Relaxed structures from a DFT study of Mn at the coincidence interface of Mo(110) with Ti-terminated TiN(111)

They can include metastable forms and reference structures, such as a clean host or a free molecule. Learned potentials proposed many of the starting structures, and made any amorphous part.

A periodic cell (MnMo83N39Ti52, net moment 2.7 μB), relaxed in r2SCAN with the first 40 atoms held:
175
Lattice="7.2762 2.5725 0 -1.819 12.8626 0 1.4082 1.3979 23.1221" pbc="T T T"
N 3.259 3.461 18.85
N 6.189 3.461 18.849
N 0.016 13.747 18.849
N 1.681 6.017 18.855
N 4.643 6.024 18.851
N 7.595 6.029 18.851
N 3.031 8.578 18.867
N 5.992 8.583 18.862
N 7.358 11.148 18.868
N 1.496 11.155 18.86
N 4.421 11.15 18.865
N 2.935 13.741 18.851
N 5.852 13.734 18.855
Ti 1.846 2.611 20.042
Ti 4.768 2.605 20.049
Ti 3.209 5.189 20.025
Ti 6.176 5.189 20.032
Ti 1.546 7.737 20.031
Ti 4.521 7.745 20.024
Ti 7.502 7.755 20.022
Ti 2.92 10.304 20.05
Ti 5.861 10.306 20.041
Ti -0.001 10.304 20.053
Ti 1.472 12.885 20.053
Ti 4.369 12.88 20.054
Ti 5.852 15.462 20.052
Mo 3.229 3.897 22.427
Mo 5.931 3.897 22.409
Mo 2.426 6.517 22.389
Mo 5.132 6.501 22.402
Mo 7.82 6.482 22.423
Mo 1.534 9.121 22.399
Mo 4.26 9.118 22.399
Mo 6.982 9.105 22.392
Mo 0.562 11.66 22.371
Mo 3.323 11.675 22.378
Mo 6.073 11.687 22.39
Mo -0.437 14.193 22.389
Mo 2.311 14.204 22.375
Mo 5.072 14.217 22.37
Mo 0.954 1.241 1.494
Mo 0.054 3.822 1.527
Mo 2.774 3.82 1.518
Mo 5.5 3.818 1.508
Mo 1.893 6.394 1.511
Mo 4.611 6.394 1.521
Mo 0.979 8.972 1.474
Mo 3.713 8.97 1.485
Mo 6.444 8.966 1.495
Mo 0.05 11.54 1.471
Mo 2.784 11.545 1.466
Mo 5.519 11.546 1.47
Mo 1.863 14.106 1.487
Mo 4.594 14.109 1.474
Mo 1.875 2.534 3.729
Mo 4.601 2.531 3.717
Mo 0.965 5.107 3.73
Mo 3.696 5.106 3.732
Mo 6.424 5.103 3.727
Mo 0.058 7.681 3.713
Mo 2.784 7.68 3.72
Mo 5.513 7.681 3.729
Mo -0.85 10.252 3.7
Mo 1.88 10.251 3.705
Mo 4.607 10.254 3.704
Mo 0.962 12.824 3.707
Mo 3.695 12.824 3.703
Mo 5.507 15.397 3.715
Mo 0.963 8.963 5.942
Mo 3.696 8.964 5.943
Mo 6.42 8.968 5.947
Mo 0.057 11.54 5.942
Mo 2.782 11.538 5.938
Mo 5.517 11.534 5.945
Mo 4.609 14.112 5.945
Mo 0.969 1.25 5.96
Mo 0.054 3.823 5.965
Mo 2.786 3.82 5.962
Mo 5.511 3.828 5.971
Mo 1.872 6.392 5.953
Mo 4.603 6.394 5.963
Mo 1.882 14.112 5.953
Mo -0.841 10.254 8.15
Mo 1.881 10.253 8.141
Mo 4.595 10.252 8.141
Mo 1.881 2.533 8.194
Mo 4.617 2.534 8.187
Mo 0.936 5.087 8.166
Mo 3.662 5.115 8.214
Mo 6.421 5.099 8.201
Mo 0.061 7.658 8.19
Mo 2.764 7.683 8.172
Mo 5.492 7.679 8.185
Mo 0.979 12.833 8.171
Mo 3.71 12.831 8.161
Mo 5.527 15.403 8.182
Mo 1.018 1.272 10.409
Mo 2.787 3.794 10.397
Mo 5.542 3.838 10.411
Mn 1.82 6.329 10.407
Mo 4.563 6.351 10.391
Mo 7.316 6.409 10.405
Mo 3.594 8.9 10.396
Mo 6.318 8.935 10.389
Mo 0.887 8.981 10.399
Mo 5.482 11.539 10.379
Mo 0.118 11.583 10.363
Mo 2.809 11.563 10.354
Mo 1.957 14.14 10.397
Mo 4.687 14.148 10.381
Ti 1.812 2.603 12.722
Ti 4.707 2.594 12.727
Ti 0.336 5.181 12.744
Ti 3.273 5.18 12.709
Ti 6.189 5.175 12.727
Ti 1.7 7.752 12.738
Ti 4.674 7.752 12.747
Ti 1.423 12.874 12.734
Ti 4.359 12.869 12.744
Ti 5.787 15.452 12.729
Ti 0.041 10.295 12.753
Ti 3.025 10.298 12.755
Ti 6.011 10.311 12.762
N 3.258 1.738 13.928
N 1.777 4.327 13.917
N 4.696 4.325 13.917
N 7.617 4.317 13.925
N 0.229 6.905 13.912
N 3.182 6.908 13.904
N 6.124 6.903 13.914
N 1.577 9.457 13.922
N 4.542 9.469 13.918
N 0.01 12.021 13.932
N 2.946 12.021 13.929
N 5.895 12.029 13.931
N 4.359 14.595 13.931
Ti 3.224 3.465 15.123
Ti 6.15 3.457 15.126
Ti 1.706 6.047 15.124
Ti 4.639 6.043 15.124
Ti 7.571 6.04 15.129
Ti 0.141 8.603 15.137
Ti 3.089 8.612 15.133
Ti 6.04 8.616 15.134
Ti 1.515 11.17 15.131
Ti 4.464 11.171 15.137
Ti -0.019 13.745 15.124
Ti 2.911 13.739 15.124
Ti 5.848 13.74 15.128
N 1.794 2.598 16.383
N 4.72 2.597 16.386
N 3.198 5.171 16.379
N 6.137 5.171 16.381
N 1.631 7.74 16.389
N 4.582 7.741 16.385
N 7.533 7.743 16.382
N 0.067 10.311 16.398
N 3.009 10.311 16.396
N 5.956 10.313 16.396
N 1.478 12.884 16.393
N 4.408 12.884 16.397
N 5.827 15.459 16.391
Ti 1.748 4.311 17.646
Ti 4.693 4.315 17.649
Ti 3.122 6.874 17.641
Ti 6.074 6.879 17.644
Ti 1.563 9.437 17.648
Ti 4.503 9.438 17.647
Ti 7.449 9.441 17.643
Ti 7.633 4.315 17.654
Ti 0.048 12.021 17.652
Ti 2.974 12.016 17.651
Ti 5.905 12.013 17.651
Ti 1.47 14.603 17.655
Ti 4.398 14.599 17.654

A periodic cell (MnMo83N39Ti52, net moment 2.3 μB), relaxed in r2SCAN with the first 40 atoms held:
175
Lattice="7.2762 2.5725 0 -1.819 12.8626 0 1.4082 1.3979 23.1221" pbc="T T T"
N 3.259 3.461 18.85
N 6.189 3.461 18.849
N 0.016 13.747 18.849
N 1.681 6.017 18.855
N 4.643 6.024 18.851
N 7.595 6.029 18.851
N 3.031 8.578 18.867
N 5.992 8.583 18.862
N 7.358 11.148 18.868
N 1.496 11.155 18.86
N 4.421 11.15 18.865
N 2.935 13.741 18.851
N 5.852 13.734 18.855
Ti 1.846 2.611 20.042
Ti 4.768 2.605 20.049
Ti 3.209 5.189 20.025
Ti 6.176 5.189 20.032
Ti 1.546 7.737 20.031
Ti 4.521 7.745 20.024
Ti 7.502 7.755 20.022
Ti 2.92 10.304 20.05
Ti 5.861 10.306 20.041
Ti -0.001 10.304 20.053
Ti 1.472 12.885 20.053
Ti 4.369 12.88 20.054
Ti 5.852 15.462 20.052
Mo 3.229 3.897 22.427
Mo 5.931 3.897 22.409
Mo 2.426 6.517 22.389
Mo 5.132 6.501 22.402
Mo 7.82 6.482 22.423
Mo 1.534 9.121 22.399
Mo 4.26 9.118 22.399
Mo 6.982 9.105 22.392
Mo 0.562 11.66 22.371
Mo 3.323 11.675 22.378
Mo 6.073 11.687 22.39
Mo -0.437 14.193 22.389
Mo 2.311 14.204 22.375
Mo 5.072 14.217 22.37
Mo 0.951 1.242 1.495
Mo 0.053 3.821 1.526
Mo 2.772 3.819 1.518
Mo 5.497 3.818 1.508
Mo 1.89 6.394 1.511
Mo 4.61 6.394 1.522
Mo 0.977 8.972 1.474
Mo 3.71 8.971 1.483
Mo 6.439 8.968 1.494
Mo 0.047 11.541 1.469
Mo 2.782 11.545 1.466
Mo 5.518 11.547 1.471
Mo 1.862 14.105 1.487
Mo 4.591 14.11 1.474
Mo 1.871 2.533 3.728
Mo 4.596 2.533 3.721
Mo 0.96 5.106 3.725
Mo 3.691 5.108 3.732
Mo 6.421 5.104 3.728
Mo 0.054 7.681 3.716
Mo 2.779 7.682 3.719
Mo 5.508 7.681 3.724
Mo -0.856 10.253 3.699
Mo 1.874 10.254 3.704
Mo 4.603 10.253 3.709
Mo 0.958 12.825 3.707
Mo 3.691 12.824 3.704
Mo 5.504 15.397 3.716
Mo 0.956 8.969 5.939
Mo 3.687 8.966 5.941
Mo 0.054 11.537 5.949
Mo 2.774 11.539 5.941
Mo 5.505 11.54 5.936
Mo 4.601 14.111 5.948
Mo 0.963 1.25 5.958
Mo 0.044 3.828 5.97
Mo 2.776 3.824 5.966
Mo 5.508 3.823 5.965
Mo 1.869 6.396 5.954
Mo 4.598 6.394 5.958
Mo 6.418 8.968 5.951
Mo 1.875 14.111 5.955
Mo -0.849 10.258 8.146
Mo 4.59 10.255 8.15
Mo 1.874 2.533 8.197
Mo 4.606 2.538 8.192
Mo 0.941 5.103 8.191
Mo 3.677 5.103 8.194
Mo 6.419 5.102 8.193
Mo 0.03 7.682 8.156
Mo 2.746 7.669 8.155
Mo 5.462 7.691 8.197
Mo 1.892 10.237 8.169
Mo 0.968 12.834 8.169
Mo 3.704 12.831 8.164
Mo 5.519 15.405 8.183
Mo 1.012 1.269 10.409
Mo 2.758 3.817 10.41
Mo 5.528 3.825 10.411
Mo 4.544 6.341 10.377
Mo 1.818 6.388 10.391
Mo 7.282 6.383 10.401
Mn 3.616 8.94 10.397
Mo 6.373 8.928 10.389
Mo 0.856 8.957 10.388
Mo 5.457 11.512 10.386
Mo 0.107 11.569 10.362
Mo 2.785 11.596 10.355
Mo 1.941 14.145 10.4
Mo 4.681 14.149 10.38
Ti 1.809 2.598 12.727
Ti 4.705 2.593 12.729
Ti 0.351 5.176 12.736
Ti 3.276 5.179 12.725
Ti 6.186 5.172 12.727
Ti 4.678 7.742 12.715
Ti 3.026 10.307 12.742
Ti 1.422 12.877 12.736
Ti 4.364 12.87 12.744
Ti 5.786 15.449 12.729
Ti 1.705 7.744 12.761
Ti 0.055 10.295 12.755
Ti 6.023 10.314 12.769
N 3.257 1.736 13.931
N 1.778 4.327 13.919
N 4.699 4.321 13.922
N 7.616 4.315 13.927
N 0.234 6.9 13.918
N 3.185 6.904 13.909
N 6.12 6.906 13.906
N 1.583 9.466 13.924
N 4.549 9.472 13.902
N 0.013 12.021 13.932
N 2.95 12.019 13.927
N 5.899 12.031 13.93
N 4.361 14.593 13.932
Ti 3.224 3.462 15.127
Ti 6.15 3.456 15.126
Ti 1.706 6.044 15.133
Ti 4.642 6.044 15.126
Ti 7.572 6.039 15.129
Ti 0.148 8.608 15.141
Ti 3.097 8.614 15.127
Ti 6.035 8.614 15.125
Ti 1.52 11.169 15.13
Ti 4.466 11.171 15.13
Ti -0.019 13.743 15.126
Ti 2.913 13.739 15.126
Ti 5.851 13.738 15.129
N 1.793 2.598 16.385
N 4.721 2.596 16.387
N 3.2 5.17 16.381
N 6.137 5.17 16.382
N 1.635 7.742 16.389
N 4.583 7.742 16.382
N 7.532 7.742 16.381
N 0.069 10.312 16.399
N 3.012 10.311 16.395
N 5.959 10.312 16.393
N 1.479 12.884 16.394
N 4.409 12.883 16.396
N 5.828 15.458 16.391
Ti 1.749 4.31 17.648
Ti 3.123 6.875 17.64
Ti 6.075 6.88 17.641
Ti 1.564 9.437 17.647
Ti 4.504 9.437 17.644
Ti 7.449 9.44 17.644
Ti 4.694 4.314 17.651
Ti 7.632 4.315 17.654
Ti 0.049 12.02 17.653
Ti 2.976 12.016 17.651
Ti 5.904 12.013 17.651
Ti 1.47 14.602 17.655
Ti 4.399 14.598 17.654

A periodic cell (MnMo83N39Ti52, net moment 2.5 μB), relaxed in r2SCAN with the first 40 atoms held:
175
Lattice="7.2762 2.5725 0 -1.819 12.8626 0 1.4082 1.3979 23.1221" pbc="T T T"
N 3.259 3.461 18.85
N 6.189 3.461 18.849
N 0.016 13.747 18.849
N 1.681 6.017 18.855
N 4.643 6.024 18.851
N 7.595 6.029 18.851
N 3.031 8.578 18.867
N 5.992 8.583 18.862
N 7.358 11.148 18.868
N 1.496 11.155 18.86
N 4.421 11.15 18.865
N 2.935 13.741 18.851
N 5.852 13.734 18.855
Ti 1.846 2.611 20.042
Ti 4.768 2.605 20.049
Ti 3.209 5.189 20.025
Ti 6.176 5.189 20.032
Ti 1.546 7.737 20.031
Ti 4.521 7.745 20.024
Ti 7.502 7.755 20.022
Ti 2.92 10.304 20.05
Ti 5.861 10.306 20.041
Ti -0.001 10.304 20.053
Ti 1.472 12.885 20.053
Ti 4.369 12.88 20.054
Ti 5.852 15.462 20.052
Mo 3.229 3.897 22.427
Mo 5.931 3.897 22.409
Mo 2.426 6.517 22.389
Mo 5.132 6.501 22.402
Mo 7.82 6.482 22.423
Mo 1.534 9.121 22.399
Mo 4.26 9.118 22.399
Mo 6.982 9.105 22.392
Mo 0.562 11.66 22.371
Mo 3.323 11.675 22.378
Mo 6.073 11.687 22.39
Mo -0.437 14.193 22.389
Mo 2.311 14.204 22.375
Mo 5.072 14.217 22.37
Mo 0.948 1.242 1.496
Mo 0.051 3.821 1.525
Mo 2.77 3.818 1.52
Mo 5.495 3.818 1.505
Mo 1.889 6.393 1.511
Mo 4.609 6.393 1.524
Mo 0.974 8.974 1.476
Mo 3.708 8.969 1.482
Mo 6.439 8.967 1.496
Mo 0.045 11.541 1.47
Mo 2.781 11.544 1.466
Mo 5.515 11.545 1.467
Mo 1.859 14.104 1.486
Mo 4.59 14.109 1.477
Mo 1.866 2.531 3.726
Mo 4.594 2.534 3.719
Mo 0.958 5.106 3.729
Mo 3.689 5.104 3.732
Mo 6.422 5.1 3.736
Mo 0.051 7.683 3.712
Mo 2.776 7.681 3.718
Mo 5.504 7.681 3.722
Mo -0.86 10.252 3.7
Mo 1.873 10.254 3.701
Mo 4.595 10.257 3.712
Mo 0.954 12.825 3.706
Mo 3.688 12.825 3.702
Mo 5.498 15.396 3.715
Mo 0.953 8.969 5.937
Mo 3.687 8.966 5.939
Mo 6.412 8.965 5.949
Mo 0.041 11.538 5.929
Mo 5.5 11.542 5.933
Mo 1.875 14.116 5.939
Mo 4.595 14.112 5.944
Mo 0.976 1.236 5.982
Mo 0.039 3.82 5.961
Mo 2.773 3.819 5.964
Mo 5.502 3.819 5.963
Mo 1.863 6.392 5.955
Mo 4.59 6.393 5.959
Mo 2.754 11.554 5.956
Mo 1.868 10.246 8.136
Mo -0.836 10.282 8.145
Mo 4.582 10.261 8.138
Mo 1.857 2.544 8.191
Mo 4.575 2.508 8.189
Mo 0.935 5.101 8.187
Mo 3.676 5.097 8.193
Mo 6.404 5.091 8.197
Mo 0.02 7.685 8.152
Mo 2.749 7.678 8.165
Mo 5.479 7.678 8.18
Mn 0.962 12.838 8.163
Mo 3.706 12.828 8.153
Mo 5.497 15.4 8.181
Mo 2.759 11.584 10.322
Mo 1.026 1.251 10.383
Mo 2.755 3.807 10.407
Mo 5.52 3.825 10.413
Mo 1.787 6.351 10.38
Mo 4.524 6.357 10.39
Mo 7.272 6.367 10.402
Mo 3.61 8.94 10.388
Mo 6.335 8.931 10.383
Mo 0.886 8.961 10.391
Mo 5.46 11.543 10.381
Mo 0.071 11.56 10.365
Mo 1.942 14.141 10.4
Mo 4.666 14.149 10.377
Ti 1.809 2.596 12.724
Ti 4.708 2.597 12.731
Ti 0.35 5.175 12.732
Ti 3.277 5.176 12.726
Ti 6.187 5.173 12.725
Ti 1.717 7.743 12.75
Ti 4.681 7.747 12.741
Ti 3.035 10.298 12.744
Ti 1.427 12.878 12.732
Ti 4.369 12.866 12.742
Ti 5.788 15.45 12.725
Ti 0.057 10.29 12.762
Ti 6.018 10.306 12.759
N 3.26 1.736 13.927
N 1.779 4.325 13.916
N 4.699 4.321 13.923
N 7.618 4.313 13.924
N 0.236 6.901 13.913
N 3.187 6.904 13.911
N 6.126 6.903 13.913
N 1.587 9.462 13.924
N 4.547 9.469 13.916
N 0.015 12.02 13.927
N 2.952 12.023 13.922
N 5.901 12.027 13.93
N 4.364 14.592 13.928
Ti 3.226 3.461 15.128
Ti 6.154 3.456 15.125
Ti 1.707 6.043 15.131
Ti 4.643 6.042 15.13
Ti 7.574 6.038 15.127
Ti 0.145 8.605 15.139
Ti 3.094 8.613 15.134
Ti 6.042 8.615 15.134
Ti 1.522 11.17 15.13
Ti 4.469 11.173 15.133
Ti -0.015 13.741 15.123
Ti 2.916 13.739 15.123
Ti 5.854 13.741 15.129
N 1.794 2.597 16.384
N 4.722 2.596 16.387
N 3.201 5.169 16.381
N 6.139 5.17 16.382
N 1.635 7.74 16.39
N 4.585 7.741 16.385
N 7.533 7.741 16.382
N 0.071 10.312 16.398
N 3.013 10.312 16.395
N 5.959 10.312 16.394
N 1.48 12.884 16.393
N 4.41 12.883 16.395
N 5.829 15.457 16.391
Ti 1.749 4.311 17.647
Ti 3.124 6.874 17.641
Ti 6.076 6.879 17.643
Ti 1.565 9.437 17.648
Ti 4.504 9.437 17.645
Ti 7.45 9.44 17.643
Ti 2.976 12.016 17.65
Ti 5.906 12.012 17.649
Ti 4.694 4.313 17.651
Ti 7.633 4.314 17.653
Ti 0.049 12.02 17.652
Ti 1.471 14.602 17.655
Ti 4.399 14.598 17.653

A periodic cell (MnMo83N39Ti52, net moment 2.8 μB), relaxed in r2SCAN with the first 40 atoms held:
175
Lattice="7.2762 2.5725 0 -1.819 12.8626 0 1.4082 1.3979 23.1221" pbc="T T T"
N 3.259 3.461 18.85
N 6.189 3.461 18.849
N 0.016 13.747 18.849
N 1.681 6.017 18.855
N 4.643 6.024 18.851
N 7.595 6.029 18.851
N 3.031 8.578 18.867
N 5.992 8.583 18.862
N 7.358 11.148 18.868
N 1.496 11.155 18.86
N 4.421 11.15 18.865
N 2.935 13.741 18.851
N 5.852 13.734 18.855
Ti 1.846 2.611 20.042
Ti 4.768 2.605 20.049
Ti 3.209 5.189 20.025
Ti 6.176 5.189 20.032
Ti 1.546 7.737 20.031
Ti 4.521 7.745 20.024
Ti 7.502 7.755 20.022
Ti 2.92 10.304 20.05
Ti 5.861 10.306 20.041
Ti -0.001 10.304 20.053
Ti 1.472 12.885 20.053
Ti 4.369 12.88 20.054
Ti 5.852 15.462 20.052
Mo 3.229 3.897 22.427
Mo 5.931 3.897 22.409
Mo 2.426 6.517 22.389
Mo 5.132 6.501 22.402
Mo 7.82 6.482 22.423
Mo 1.534 9.121 22.399
Mo 4.26 9.118 22.399
Mo 6.982 9.105 22.392
Mo 0.562 11.66 22.371
Mo 3.323 11.675 22.378
Mo 6.073 11.687 22.39
Mo -0.437 14.193 22.389
Mo 2.311 14.204 22.375
Mo 5.072 14.217 22.37
Mo 0.958 1.243 1.495
Mo 0.06 3.822 1.526
Mo 2.778 3.82 1.517
Mo 5.504 3.818 1.508
Mo 1.899 6.394 1.512
Mo 4.619 6.393 1.522
Mo 0.984 8.974 1.472
Mo 3.718 8.97 1.483
Mo 6.449 8.967 1.494
Mo 0.054 11.542 1.471
Mo 2.789 11.545 1.465
Mo 5.525 11.546 1.471
Mo 1.869 14.106 1.486
Mo 4.6 14.109 1.474
Mo 1.886 2.533 3.727
Mo 4.61 2.533 3.718
Mo 0.976 5.107 3.73
Mo 3.707 5.107 3.735
Mo 6.435 5.105 3.732
Mo 0.069 7.68 3.714
Mo 2.794 7.683 3.715
Mo 5.522 7.682 3.724
Mo -0.841 10.252 3.7
Mo 1.89 10.252 3.703
Mo 4.618 10.254 3.705
Mo 0.972 12.824 3.704
Mo 3.703 12.826 3.702
Mo 5.517 15.399 3.716
Mo 0.98 8.965 5.939
Mo 6.436 8.963 5.948
Mo 0.074 11.543 5.941
Mo 2.799 11.542 5.936
Mo 5.525 11.541 5.936
Mo 4.624 14.115 5.947
Mo 0.988 1.248 5.956
Mo 0.067 3.821 5.96
Mo 2.801 3.822 5.967
Mo 5.53 3.823 5.966
Mo 1.89 6.392 5.954
Mo 4.612 6.396 5.958
Mo 3.716 8.959 5.951
Mo 1.894 14.119 5.959
Mo 0.058 7.679 8.149
Mo 1.902 10.255 8.14
Mo 4.618 10.251 8.142
Mo 1.882 2.546 8.215
Mo 4.633 2.533 8.193
Mo 0.975 5.111 8.178
Mo 3.705 5.104 8.201
Mo 6.429 5.09 8.174
Mo 2.782 7.68 8.168
Mo 5.533 7.658 8.213
Mo -0.822 10.258 8.15
Mo 1.001 12.832 8.17
Mo 3.729 12.833 8.161
Mo 5.546 15.406 8.182
Mo 1.062 1.25 10.406
Mo 2.815 3.803 10.401
Mo 5.587 3.871 10.416
Mo 1.781 6.308 10.386
Mn 7.342 6.336 10.411
Mo 4.541 6.366 10.401
Mo 3.642 8.936 10.399
Mo 6.353 8.945 10.397
Mo 0.94 8.956 10.387
Mo 0.153 11.58 10.362
Mo 2.843 11.572 10.356
Mo 5.523 11.562 10.37
Mo 1.988 14.154 10.403
Mo 4.71 14.156 10.383
Ti 1.81 2.604 12.715
Ti 4.71 2.596 12.725
Ti 0.323 5.188 12.729
Ti 3.264 5.181 12.726
Ti 6.172 5.178 12.742
Ti 1.7 7.743 12.746
Ti 1.423 12.876 12.732
Ti 4.354 12.872 12.742
Ti 5.791 15.458 12.724
Ti 4.651 7.758 12.759
Ti 0.034 10.293 12.752
Ti 3.008 10.3 12.758
Ti 5.991 10.307 12.756
N 3.255 1.742 13.926
N 1.769 4.334 13.909
N 4.697 4.324 13.918
N 7.614 4.318 13.924
N 0.22 6.898 13.911
N 3.172 6.905 13.914
N 6.113 6.909 13.905
N 1.566 9.459 13.926
N 4.53 9.472 13.925
N 0.008 12.022 13.93
N 2.942 12.025 13.931
N 5.887 12.029 13.93
N 4.358 14.598 13.929
Ti 3.223 3.467 15.124
Ti 6.147 3.459 15.127
Ti 1.7 6.045 15.13
Ti 4.64 6.045 15.128
Ti 7.568 6.044 15.122
Ti 0.132 8.605 15.137
Ti 3.082 8.612 15.14
Ti 6.032 8.611 15.133
Ti 1.509 11.171 15.13
Ti 4.459 11.173 15.135
Ti -0.023 13.747 15.122
Ti 2.908 13.741 15.125
Ti 5.844 13.742 15.126
N 1.79 2.6 16.381
N 4.718 2.598 16.386
N 3.195 5.17 16.382
N 6.135 5.172 16.382
N 1.626 7.741 16.391
N 4.577 7.742 16.389
N 7.528 7.742 16.383
N 0.064 10.311 16.397
N 3.005 10.313 16.398
N 5.952 10.313 16.395
N 1.475 12.886 16.392
N 4.405 12.885 16.396
N 5.826 15.459 16.39
Ti 1.746 4.31 17.647
Ti 3.12 6.873 17.642
Ti 6.073 6.88 17.644
Ti 1.561 9.437 17.649
Ti 4.502 9.438 17.648
Ti 7.447 9.441 17.643
Ti 4.691 4.314 17.651
Ti 7.631 4.315 17.653
Ti 0.047 12.021 17.652
Ti 2.973 12.017 17.651
Ti 5.903 12.014 17.651
Ti 1.469 14.604 17.653
Ti 4.397 14.6 17.653

A periodic cell (MnMo83N39Ti52, net moment 2.6 μB), relaxed in r2SCAN with the first 40 atoms held:
175
Lattice="7.2762 2.5725 0 -1.819 12.8626 0 1.4082 1.3979 23.1221" pbc="T T T"
N 3.259 3.461 18.85
N 6.189 3.461 18.849
N 0.016 13.747 18.849
N 1.681 6.017 18.855
N 4.643 6.024 18.851
N 7.595 6.029 18.851
N 3.031 8.578 18.867
N 5.992 8.583 18.862
N 7.358 11.148 18.868
N 1.496 11.155 18.86
N 4.421 11.15 18.865
N 2.935 13.741 18.851
N 5.852 13.734 18.855
Ti 1.846 2.611 20.042
Ti 4.768 2.605 20.049
Ti 3.209 5.189 20.025
Ti 6.176 5.189 20.032
Ti 1.546 7.737 20.031
Ti 4.521 7.745 20.024
Ti 7.502 7.755 20.022
Ti 2.92 10.304 20.05
Ti 5.861 10.306 20.041
Ti -0.001 10.304 20.053
Ti 1.472 12.885 20.053
Ti 4.369 12.88 20.054
Ti 5.852 15.462 20.052
Mo 3.229 3.897 22.427
Mo 5.931 3.897 22.409
Mo 2.426 6.517 22.389
Mo 5.132 6.501 22.402
Mo 7.82 6.482 22.423
Mo 1.534 9.121 22.399
Mo 4.26 9.118 22.399
Mo 6.982 9.105 22.392
Mo 0.562 11.66 22.371
Mo 3.323 11.675 22.378
Mo 6.073 11.687 22.39
Mo -0.437 14.193 22.389
Mo 2.311 14.204 22.375
Mo 5.072 14.217 22.37
Mo 0.949 1.242 1.498
Mo 0.051 3.821 1.526
Mo 2.772 3.82 1.52
Mo 5.497 3.816 1.505
Mo 1.888 6.394 1.509
Mo 4.609 6.394 1.524
Mo 0.976 8.972 1.476
Mo 3.71 8.969 1.482
Mo 6.441 8.968 1.496
Mo 0.047 11.541 1.468
Mo 2.781 11.544 1.467
Mo 5.517 11.546 1.469
Mo 1.861 14.104 1.484
Mo 4.591 14.108 1.477
Mo 1.87 2.53 3.724
Mo 4.595 2.533 3.721
Mo 0.96 5.107 3.729
Mo 3.689 5.103 3.728
Mo 6.419 5.106 3.732
Mo 0.052 7.679 3.714
Mo 2.779 7.68 3.723
Mo 5.505 7.681 3.726
Mo -0.855 10.25 3.703
Mo 1.873 10.252 3.701
Mo 4.601 10.253 3.708
Mo 0.957 12.823 3.708
Mo 3.689 12.823 3.702
Mo 5.502 15.395 3.714
Mo 0.958 8.964 5.939
Mo 3.683 8.967 5.943
Mo 6.413 8.964 5.948
Mo 0.048 11.537 5.942
Mo 2.78 11.535 5.945
Mo 5.501 11.536 5.941
Mo 4.6 14.11 5.948
Mo 0.962 1.249 5.959
Mo 0.048 3.82 5.961
Mo 2.771 3.827 5.972
Mo 5.505 3.822 5.965
Mo 1.867 6.393 5.958
Mo 4.593 6.394 5.961
Mo 1.873 14.11 5.951
Mo 1.866 10.253 8.138
Mo 1.875 2.53 8.191
Mo 4.605 2.536 8.19
Mo 0.915 5.115 8.208
Mo 3.674 5.098 8.199
Mo 6.411 5.101 8.195
Mo 0.027 7.681 8.162
Mo 2.75 7.68 8.173
Mo 5.47 7.661 8.161
Mo 4.606 10.231 8.177
Mo -0.849 10.254 8.15
Mo 0.97 12.833 8.171
Mo 3.696 12.829 8.16
Mo 5.515 15.402 8.182
Mo 1.013 1.266 10.407
Mo 2.765 3.823 10.408
Mo 5.522 3.831 10.412
Mo 1.814 6.347 10.388
Mo 4.554 6.393 10.396
Mo 7.292 6.352 10.388
Mo 0.868 8.914 10.398
Mo 3.571 8.941 10.39
Mn 6.341 8.913 10.404
Mo 0.107 11.573 10.358
Mo 2.785 11.557 10.36
Mo 5.453 11.572 10.382
Mo 1.942 14.142 10.398
Mo 4.671 14.152 10.381
Ti 1.811 2.596 12.727
Ti 4.706 2.593 12.727
Ti 0.35 5.176 12.709
Ti 3.279 5.177 12.73
Ti 6.188 5.177 12.722
Ti 4.672 7.751 12.749
Ti 6.013 10.315 12.745
Ti 1.425 12.872 12.734
Ti 4.362 12.87 12.746
Ti 5.786 15.45 12.73
Ti 1.721 7.75 12.761
Ti 0.051 10.294 12.754
Ti 3.039 10.299 12.757
N 3.259 1.736 13.93
N 1.776 4.33 13.911
N 4.7 4.322 13.922
N 7.617 4.315 13.926
N 0.237 6.904 13.903
N 3.188 6.903 13.914
N 6.126 6.903 13.912
N 1.583 9.465 13.924
N 4.55 9.472 13.918
N 0.013 12.019 13.931
N 2.951 12.023 13.93
N 5.9 12.023 13.927
N 4.361 14.594 13.932
Ti 3.225 3.462 15.128
Ti 6.151 3.458 15.125
Ti 1.703 6.043 15.124
Ti 4.642 6.043 15.13
Ti 7.575 6.041 15.124
Ti 0.143 8.605 15.136
Ti 3.098 8.613 15.137
Ti 6.044 8.618 15.126
Ti 1.52 11.167 15.132
Ti 4.47 11.172 15.134
Ti -0.018 13.741 15.124
Ti 2.913 13.74 15.126
Ti 5.851 13.739 15.128
N 1.793 2.598 16.384
N 4.721 2.597 16.388
N 3.2 5.17 16.381
N 6.139 5.17 16.381
N 1.634 7.74 16.389
N 4.586 7.742 16.384
N 7.533 7.742 16.38
N 0.07 10.311 16.397
N 3.012 10.312 16.398
N 5.96 10.312 16.393
N 1.479 12.884 16.394
N 4.41 12.883 16.397
N 5.828 15.458 16.39
Ti 1.749 4.312 17.645
Ti 3.123 6.874 17.642
Ti 6.075 6.879 17.642
Ti 1.563 9.438 17.649
Ti 4.504 9.437 17.645
Ti 7.449 9.44 17.642
Ti 5.906 12.012 17.65
Ti 4.695 4.313 17.651
Ti 7.633 4.315 17.654
Ti 0.049 12.02 17.652
Ti 2.975 12.016 17.652
Ti 1.47 14.603 17.655
Ti 4.398 14.598 17.654
